Relaxed structures from a DFT study of chd adsorbed on Ru(0001) precovered with 1.9 C6H6 per nm²

They can include metastable forms and reference structures, such as a clean host or a free molecule. Learned potentials proposed many of the starting structures, and made any amorphous part.

A slab (C24H26Ru100), relaxed in rev-vdW-DF2 with the first 50 atoms held:
150
Lattice="13.5531 0 0 -6.7765 11.7373 0 0 0 22.5" pbc="T T F"
Ru 0 1.565 6
Ru 2.711 1.565 6
Ru 5.421 1.565 6
Ru 8.132 1.565 6
Ru 10.842 1.565 6
Ru -1.355 3.912 6
Ru 1.355 3.912 6
Ru 4.066 3.912 6
Ru 6.777 3.912 6
Ru 9.487 3.912 6
Ru -2.711 6.26 6
Ru 0 6.26 6
Ru 2.711 6.26 6
Ru 5.421 6.26 6
Ru 8.132 6.26 6
Ru -4.066 8.607 6
Ru -1.355 8.607 6
Ru 1.355 8.607 6
Ru 4.066 8.607 6
Ru 6.776 8.607 6
Ru -5.421 10.955 6
Ru -2.711 10.955 6
Ru 0 10.955 6
Ru 2.711 10.955 6
Ru 5.421 10.955 6
Ru 1.355 0.782 8.138
Ru 4.066 0.782 8.138
Ru 6.777 0.782 8.138
Ru 9.487 0.782 8.138
Ru 12.198 0.782 8.138
Ru 0 3.13 8.138
Ru 2.711 3.13 8.138
Ru 5.421 3.13 8.138
Ru 8.132 3.13 8.138
Ru 10.843 3.13 8.138
Ru -1.355 5.477 8.138
Ru 1.355 5.477 8.138
Ru 4.066 5.477 8.138
Ru 6.777 5.477 8.138
Ru 9.487 5.477 8.138
Ru -2.711 7.825 8.138
Ru 0 7.825 8.138
Ru 2.711 7.825 8.138
Ru 5.421 7.825 8.138
Ru 8.132 7.825 8.138
Ru -4.066 10.172 8.138
Ru -1.355 10.172 8.138
Ru 1.355 10.172 8.138
Ru 4.066 10.172 8.138
Ru 6.777 10.172 8.138
Ru 1.357 3.911 10.241
Ru -0.005 1.561 10.272
Ru 2.701 1.558 10.268
Ru 5.425 1.557 10.294
Ru 8.128 1.559 10.271
Ru 10.839 1.574 10.293
Ru -1.361 3.912 10.266
Ru 4.072 3.899 10.272
Ru 6.774 3.913 10.265
Ru 9.486 3.905 10.266
Ru -2.708 6.26 10.262
Ru 0.007 6.272 10.271
Ru 2.72 6.266 10.263
Ru 5.421 6.257 10.258
Ru 8.117 6.256 10.274
Ru -4.05 8.606 10.275
Ru -1.355 8.609 10.275
Ru 1.367 8.61 10.292
Ru 4.06 8.614 10.266
Ru 6.784 8.623 10.279
Ru -2.706 10.944 10.26
Ru -5.41 10.958 10.267
Ru 0.006 10.956 10.27
Ru 2.707 10.957 10.272
Ru 5.415 10.957 10.261
Ru 4.05 0.794 12.32
Ru 12.207 0.809 12.32
Ru 0.026 3.147 12.302
Ru 2.688 3.12 12.3
Ru 5.397 3.108 12.317
Ru 8.119 3.127 12.314
Ru 1.372 5.454 12.294
Ru 0.032 7.803 12.318
Ru 8.135 7.823 12.297
Ru -1.376 10.16 12.324
Ru 4.072 10.182 12.314
Ru 1.354 0.824 12.41
Ru 6.724 0.785 12.438
Ru 9.52 0.827 12.434
Ru 10.875 3.178 12.391
Ru 4.041 5.407 12.378
Ru -1.282 5.482 12.378
Ru 6.735 5.474 12.375
Ru 9.442 5.483 12.382
Ru -2.683 7.801 12.388
Ru 2.742 7.766 12.395
Ru 5.45 7.857 12.378
Ru -4.069 10.133 12.388
Ru 1.377 10.12 12.429
Ru 6.805 10.199 12.355
H 3.748 0.752 14.419
C 7.378 10.446 14.433
C 9.567 0.067 14.518
C 0.46 0.156 14.467
C 7.328 1.2 14.524
C 8.789 1.271 14.515
C 10.97 4.099 14.47
C 9.711 4.842 14.508
C -1.364 4.908 14.521
C 4.866 5.08 14.489
C 3.606 5.751 14.522
C 6.142 5.797 14.467
C -1.403 6.335 14.498
C 9.679 6.271 14.495
C -2.656 7.086 14.476
C 3.507 7.21 14.468
C 6.033 7.26 14.49
C 4.775 7.937 14.509
C -4.758 9.967 14.461
C 0.688 10.433 14.517
C 2.119 10.506 14.51
C -0.104 11.662 14.513
C 1.582 1.035 14.592
H 13.01 0.569 14.671
H -4.72 8.9 14.735
H 4.884 4.027 14.801
H -0.498 6.87 14.813
H 6.901 7.819 14.846
H 10.575 0.107 14.942
H 1.341 2.068 14.864
H 6.788 2.054 14.941
H 9.241 2.167 14.941
H 8.822 4.316 14.87
H -0.446 4.419 14.86
H 2.731 5.194 14.868
H 8.767 6.748 14.861
H 4.757 8.971 14.869
H 0.217 9.536 14.928
H 2.67 9.664 14.932
H -1.115 11.604 14.921
H 11.011 3.154 15.029
H 2.664 7.643 15.025
H 6.631 9.898 15.028
C 2.903 0.522 15.133
H 6.943 5.361 15.079
H -2.676 8.013 15.064
C -3.889 10.763 15.438
H -2.861 10.362 15.461
H 3.177 1.099 16.037
H -4.307 10.623 16.458

A slab (C24H26Ru100), relaxed in rev-vdW-DF2 with the first 50 atoms held:
150
Lattice="13.5531 0 0 -6.7765 11.7373 0 0 0 22.5" pbc="T T F"
Ru 0 1.565 6
Ru 2.711 1.565 6
Ru 5.421 1.565 6
Ru 8.132 1.565 6
Ru 10.842 1.565 6
Ru -1.355 3.912 6
Ru 1.355 3.912 6
Ru 4.066 3.912 6
Ru 6.777 3.912 6
Ru 9.487 3.912 6
Ru -2.711 6.26 6
Ru 0 6.26 6
Ru 2.711 6.26 6
Ru 5.421 6.26 6
Ru 8.132 6.26 6
Ru -4.066 8.607 6
Ru -1.355 8.607 6
Ru 1.355 8.607 6
Ru 4.066 8.607 6
Ru 6.776 8.607 6
Ru -5.421 10.955 6
Ru -2.711 10.955 6
Ru 0 10.955 6
Ru 2.711 10.955 6
Ru 5.421 10.955 6
Ru 1.355 0.782 8.138
Ru 4.066 0.782 8.138
Ru 6.777 0.782 8.138
Ru 9.487 0.782 8.138
Ru 12.198 0.782 8.138
Ru 0 3.13 8.138
Ru 2.711 3.13 8.138
Ru 5.421 3.13 8.138
Ru 8.132 3.13 8.138
Ru 10.843 3.13 8.138
Ru -1.355 5.477 8.138
Ru 1.355 5.477 8.138
Ru 4.066 5.477 8.138
Ru 6.777 5.477 8.138
Ru 9.487 5.477 8.138
Ru -2.711 7.825 8.138
Ru 0 7.825 8.138
Ru 2.711 7.825 8.138
Ru 5.421 7.825 8.138
Ru 8.132 7.825 8.138
Ru -4.066 10.172 8.138
Ru -1.355 10.172 8.138
Ru 1.355 10.172 8.138
Ru 4.066 10.172 8.138
Ru 6.777 10.172 8.138
Ru 1.357 3.912 10.24
Ru -0.005 1.561 10.271
Ru 2.7 1.558 10.268
Ru 5.424 1.558 10.293
Ru 8.127 1.561 10.27
Ru 10.838 1.576 10.293
Ru -1.362 3.913 10.267
Ru 4.072 3.9 10.272
Ru 6.773 3.914 10.265
Ru 9.486 3.906 10.267
Ru -2.709 6.26 10.261
Ru 0.006 6.272 10.272
Ru 2.719 6.267 10.262
Ru 5.42 6.258 10.258
Ru 8.116 6.257 10.274
Ru -4.051 8.607 10.274
Ru -1.355 8.61 10.275
Ru 1.366 8.61 10.292
Ru 4.059 8.615 10.266
Ru 6.784 8.624 10.279
Ru -2.707 10.945 10.26
Ru -5.411 10.959 10.267
Ru 0.006 10.956 10.271
Ru 2.706 10.958 10.273
Ru 5.414 10.958 10.261
Ru 4.049 0.796 12.32
Ru 12.206 0.81 12.32
Ru 0.025 3.148 12.302
Ru 2.688 3.121 12.299
Ru 5.396 3.109 12.317
Ru 8.118 3.129 12.315
Ru 1.371 5.454 12.295
Ru 0.031 7.805 12.319
Ru 8.133 7.824 12.297
Ru -1.376 10.162 12.324
Ru 4.071 10.183 12.314
Ru 1.352 0.826 12.408
Ru 6.722 0.787 12.436
Ru 9.519 0.831 12.433
Ru 10.875 3.179 12.392
Ru 4.04 5.409 12.378
Ru -1.283 5.482 12.38
Ru 6.732 5.475 12.378
Ru 9.44 5.484 12.382
Ru -2.685 7.804 12.383
Ru 2.742 7.769 12.394
Ru 5.449 7.858 12.377
Ru -4.071 10.135 12.388
Ru 1.376 10.123 12.43
Ru 6.804 10.2 12.354
H 3.738 0.767 14.418
C 7.376 10.45 14.432
C 9.562 0.087 14.52
C 0.452 0.158 14.464
C 7.317 1.208 14.522
C 8.777 1.287 14.512
C 10.967 4.135 14.471
C -1.368 4.942 14.526
C 9.707 4.874 14.511
C 4.849 5.091 14.493
C 3.592 5.767 14.522
C 6.128 5.804 14.468
C 9.674 6.303 14.492
C -1.408 6.369 14.497
C -2.662 7.118 14.475
C 3.497 7.226 14.468
C 6.023 7.267 14.49
C 4.768 7.949 14.507
C -4.758 9.976 14.462
C 0.689 10.442 14.518
C 2.12 10.522 14.512
C -0.108 11.667 14.512
C 1.571 1.042 14.589
H 13.001 0.568 14.666
H -4.717 8.91 14.738
H 4.863 4.04 14.806
H -0.503 6.906 14.809
H 6.893 7.824 14.846
H 10.568 0.132 14.946
H 1.325 2.075 14.861
H 6.772 2.06 14.937
H 9.225 2.186 14.937
H 8.819 4.347 14.876
H -0.451 4.454 14.87
H 2.713 5.213 14.866
H 8.76 6.78 14.854
H 4.755 8.983 14.864
H 0.224 9.543 14.932
H 2.675 9.684 14.934
H -1.119 11.604 14.918
H 11.008 3.183 15.02
H 2.657 7.663 15.028
H 6.631 9.9 15.027
C 2.893 0.535 15.133
H 6.927 5.367 15.082
H -2.682 8.048 15.058
C -3.894 10.776 15.439
H -2.864 10.38 15.464
H 3.165 1.114 16.036
H -4.313 10.636 16.459

A slab (C24H26Ru100), relaxed in rev-vdW-DF2 with the first 50 atoms held:
150
Lattice="13.5531 0 0 -6.7765 11.7373 0 0 0 22.5" pbc="T T F"
Ru 0 1.565 6
Ru 2.711 1.565 6
Ru 5.421 1.565 6
Ru 8.132 1.565 6
Ru 10.842 1.565 6
Ru -1.355 3.912 6
Ru 1.355 3.912 6
Ru 4.066 3.912 6
Ru 6.777 3.912 6
Ru 9.487 3.912 6
Ru -2.711 6.26 6
Ru 0 6.26 6
Ru 2.711 6.26 6
Ru 5.421 6.26 6
Ru 8.132 6.26 6
Ru -4.066 8.607 6
Ru -1.355 8.607 6
Ru 1.355 8.607 6
Ru 4.066 8.607 6
Ru 6.776 8.607 6
Ru -5.421 10.955 6
Ru -2.711 10.955 6
Ru 0 10.955 6
Ru 2.711 10.955 6
Ru 5.421 10.955 6
Ru 1.355 0.782 8.138
Ru 4.066 0.782 8.138
Ru 6.777 0.782 8.138
Ru 9.487 0.782 8.138
Ru 12.198 0.782 8.138
Ru 0 3.13 8.138
Ru 2.711 3.13 8.138
Ru 5.421 3.13 8.138
Ru 8.132 3.13 8.138
Ru 10.843 3.13 8.138
Ru -1.355 5.477 8.138
Ru 1.355 5.477 8.138
Ru 4.066 5.477 8.138
Ru 6.777 5.477 8.138
Ru 9.487 5.477 8.138
Ru -2.711 7.825 8.138
Ru 0 7.825 8.138
Ru 2.711 7.825 8.138
Ru 5.421 7.825 8.138
Ru 8.132 7.825 8.138
Ru -4.066 10.172 8.138
Ru -1.355 10.172 8.138
Ru 1.355 10.172 8.138
Ru 4.066 10.172 8.138
Ru 6.777 10.172 8.138
Ru 1.357 3.911 10.241
Ru -0.005 1.561 10.272
Ru 2.701 1.558 10.268
Ru 5.425 1.557 10.294
Ru 8.126 1.56 10.271
Ru 10.838 1.575 10.293
Ru -1.361 3.912 10.266
Ru 4.072 3.9 10.272
Ru 6.773 3.914 10.265
Ru 9.486 3.905 10.267
Ru -2.709 6.26 10.262
Ru 0.006 6.272 10.271
Ru 2.72 6.266 10.262
Ru 5.42 6.257 10.258
Ru 8.116 6.257 10.274
Ru -4.05 8.606 10.274
Ru -1.356 8.609 10.276
Ru 1.367 8.61 10.292
Ru 4.06 8.615 10.266
Ru 6.784 8.624 10.278
Ru -2.707 10.944 10.26
Ru -5.411 10.958 10.267
Ru 0.006 10.954 10.27
Ru 2.707 10.958 10.272
Ru 5.415 10.958 10.261
Ru 4.049 0.795 12.32
Ru 12.206 0.81 12.32
Ru 0.025 3.147 12.302
Ru 2.688 3.12 12.3
Ru 5.396 3.108 12.317
Ru 8.118 3.128 12.315
Ru 1.371 5.454 12.295
Ru 0.031 7.804 12.319
Ru 8.134 7.824 12.297
Ru -1.377 10.161 12.324
Ru 4.071 10.183 12.314
Ru 1.353 0.825 12.41
Ru 6.722 0.783 12.436
Ru 9.518 0.831 12.432
Ru 10.875 3.179 12.392
Ru 4.04 5.408 12.379
Ru -1.283 5.482 12.379
Ru 6.733 5.474 12.377
Ru 9.44 5.484 12.382
Ru -2.683 7.802 12.387
Ru 2.742 7.768 12.393
Ru 5.449 7.858 12.377
Ru -4.07 10.134 12.388
Ru 1.379 10.122 12.428
Ru 6.804 10.2 12.355
H 3.75 0.752 14.416
C 7.378 10.451 14.432
C 9.563 0.097 14.519
C 0.461 0.16 14.467
C 7.305 1.191 14.524
C 8.763 1.287 14.511
C 10.959 4.107 14.47
C -1.372 4.91 14.523
C 9.703 4.855 14.509
C 4.848 5.09 14.492
C 3.592 5.768 14.522
C 6.128 5.801 14.468
C -1.404 6.337 14.499
C 9.677 6.284 14.494
C -2.654 7.094 14.476
C 3.5 7.228 14.468
C 6.026 7.264 14.49
C 4.772 7.948 14.507
C -4.758 9.97 14.462
C 0.706 10.427 14.518
C 2.136 10.525 14.509
C -0.105 11.643 14.511
C 1.584 1.038 14.59
H 13.012 0.575 14.671
H -4.721 8.904 14.737
H 4.86 4.039 14.807
H -0.497 6.868 14.815
H 6.897 7.82 14.846
H 10.568 0.155 14.947
H 6.749 2.036 14.942
H 1.344 2.072 14.863
H 9.2 2.192 14.934
H 8.812 4.334 14.872
H -0.456 4.417 14.863
H 2.712 5.216 14.866
H 8.766 6.766 14.857
H 4.761 8.982 14.865
H 0.252 9.523 14.932
H 2.702 9.692 14.928
H -1.116 11.567 14.915
H 10.995 3.16 15.027
H 2.661 7.665 15.028
H 6.631 9.903 15.029
C 2.905 0.525 15.132
H 6.927 5.362 15.082
H -2.671 8.021 15.062
C -3.89 10.767 15.439
H -2.863 10.363 15.466
H 3.181 1.103 16.035
H -4.312 10.629 16.459

A slab (C24H26Ru100), relaxed in rev-vdW-DF2 with the first 50 atoms held:
150
Lattice="13.5531 0 0 -6.7765 11.7373 0 0 0 22.5" pbc="T T F"
Ru 0 1.565 6
Ru 2.711 1.565 6
Ru 5.421 1.565 6
Ru 8.132 1.565 6
Ru 10.842 1.565 6
Ru -1.355 3.912 6
Ru 1.355 3.912 6
Ru 4.066 3.912 6
Ru 6.777 3.912 6
Ru 9.487 3.912 6
Ru -2.711 6.26 6
Ru 0 6.26 6
Ru 2.711 6.26 6
Ru 5.421 6.26 6
Ru 8.132 6.26 6
Ru -4.066 8.607 6
Ru -1.355 8.607 6
Ru 1.355 8.607 6
Ru 4.066 8.607 6
Ru 6.776 8.607 6
Ru -5.421 10.955 6
Ru -2.711 10.955 6
Ru 0 10.955 6
Ru 2.711 10.955 6
Ru 5.421 10.955 6
Ru 1.355 0.782 8.138
Ru 4.066 0.782 8.138
Ru 6.777 0.782 8.138
Ru 9.487 0.782 8.138
Ru 12.198 0.782 8.138
Ru 0 3.13 8.138
Ru 2.711 3.13 8.138
Ru 5.421 3.13 8.138
Ru 8.132 3.13 8.138
Ru 10.843 3.13 8.138
Ru -1.355 5.477 8.138
Ru 1.355 5.477 8.138
Ru 4.066 5.477 8.138
Ru 6.777 5.477 8.138
Ru 9.487 5.477 8.138
Ru -2.711 7.825 8.138
Ru 0 7.825 8.138
Ru 2.711 7.825 8.138
Ru 5.421 7.825 8.138
Ru 8.132 7.825 8.138
Ru -4.066 10.172 8.138
Ru -1.355 10.172 8.138
Ru 1.355 10.172 8.138
Ru 4.066 10.172 8.138
Ru 6.777 10.172 8.138
Ru 4.068 8.61 10.232
Ru -0.001 10.952 10.245
Ru 2.71 1.549 10.289
Ru 5.426 1.549 10.283
Ru -0.005 1.559 10.259
Ru 8.142 1.558 10.279
Ru 10.837 1.568 10.292
Ru -1.354 3.908 10.27
Ru 1.353 3.903 10.262
Ru 4.071 3.921 10.273
Ru 6.784 3.908 10.261
Ru 9.493 3.917 10.263
Ru 2.717 6.246 10.26
Ru 5.426 6.25 10.267
Ru -2.707 6.254 10.264
Ru 0.006 6.253 10.297
Ru 8.13 6.261 10.285
Ru -4.062 8.599 10.284
Ru -1.354 8.6 10.283
Ru 1.354 8.595 10.275
Ru 6.779 8.615 10.29
Ru -5.428 10.962 10.287
Ru -2.703 10.956 10.26
Ru 2.708 10.957 10.269
Ru 5.431 10.962 10.259
Ru 12.18 0.741 12.34
Ru 4.068 0.817 12.322
Ru 9.516 0.753 12.335
Ru 0.036 3.136 12.306
Ru 2.723 3.107 12.302
Ru 5.431 3.099 12.303
Ru 8.116 3.152 12.311
Ru 1.369 5.439 12.336
Ru 6.78 5.438 12.338
Ru -2.72 7.81 12.327
Ru 0.011 7.815 12.323
Ru 8.144 7.842 12.318
Ru -4.062 10.126 12.319
Ru 4.07 10.17 12.29
Ru 6.8 0.807 12.388
Ru 10.846 3.084 12.434
Ru -1.294 5.491 12.443
Ru 9.435 5.511 12.441
Ru 2.725 7.798 12.353
Ru 5.43 7.823 12.37
Ru 1.388 10.139 12.371
Ru -1.368 10.157 12.361
Ru 6.776 10.163 12.425
Ru 1.428 0.785 12.493
Ru 4.079 5.393 12.476
H -3.838 10.219 14.287
C 13.228 0.033 14.358
C 5.36 5.845 14.404
C 2.907 5.873 14.421
C 0.213 9.567 14.436
C 8.094 0.053 14.452
H 12.178 0.395 14.482
C 6.816 0.708 14.542
C 0.739 0.99 14.544
C 10.079 3.496 14.511
C 11.511 3.456 14.524
C -1.278 4.704 14.525
C 9.382 4.781 14.524
C -3.423 6.004 14.514
C -1.96 5.967 14.514
C 2.892 7.335 14.463
C 5.408 7.304 14.481
C 4.164 8.017 14.487
C -1.091 10.196 14.498
C 1.418 10.348 14.512
C -1.151 11.637 14.473
C 2.086 0.52 14.614
C 4.125 5.134 14.601
C 6.695 10.361 14.591
H 8.988 0.621 14.745
H 6.287 5.3 14.65
H 1.967 5.356 14.676
H 0.263 8.51 14.731
H 4.692 0.381 14.774
H 0.496 2.024 14.808
H 4.163 9.05 14.846
H 2.82 1.267 14.935
H 9.541 2.643 14.934
H -1.441 6.833 14.937
H -3.9 6.899 14.922
H 6.285 7.758 14.946
H 5.802 9.824 14.913
H 2.32 9.919 14.945
H 6.751 1.717 14.954
H 11.988 2.579 14.97
H 4.117 4.105 14.966
H -0.271 4.67 14.95
H 8.38 4.795 14.958
H 2.064 7.8 15.002
H -1.9 9.637 14.973
C -4.411 10.833 15.056
H 8.118 8.971 15.45
C -5.656 10.053 15.459
H -3.691 10.846 15.896
H -5.912 10.318 16.506
